Relaxed crystal structures

Ba2OTe (I4/mcm), relaxed in r2SCAN+rVV10:
{"group": "I4/mcm", "cell": {"a": 8.117, "c": 7.484}, "sites": [["Ba", "8h", 0.1572, 0.6572, 0], ["Te", "4a", 0, 0, 0.25], ["O", "4b", 0, 0.5, 0.25]]}

BaPo2 (I4/mcm), relaxed in r2SCAN+rVV10:
{"group": "I4/mcm", "cell": {"a": 7.359, "c": 9.197}, "sites": [["Ba", "4a", 0, 0, 0.25], ["Po", "8h", 0.1439, 0.6439, 0]]}
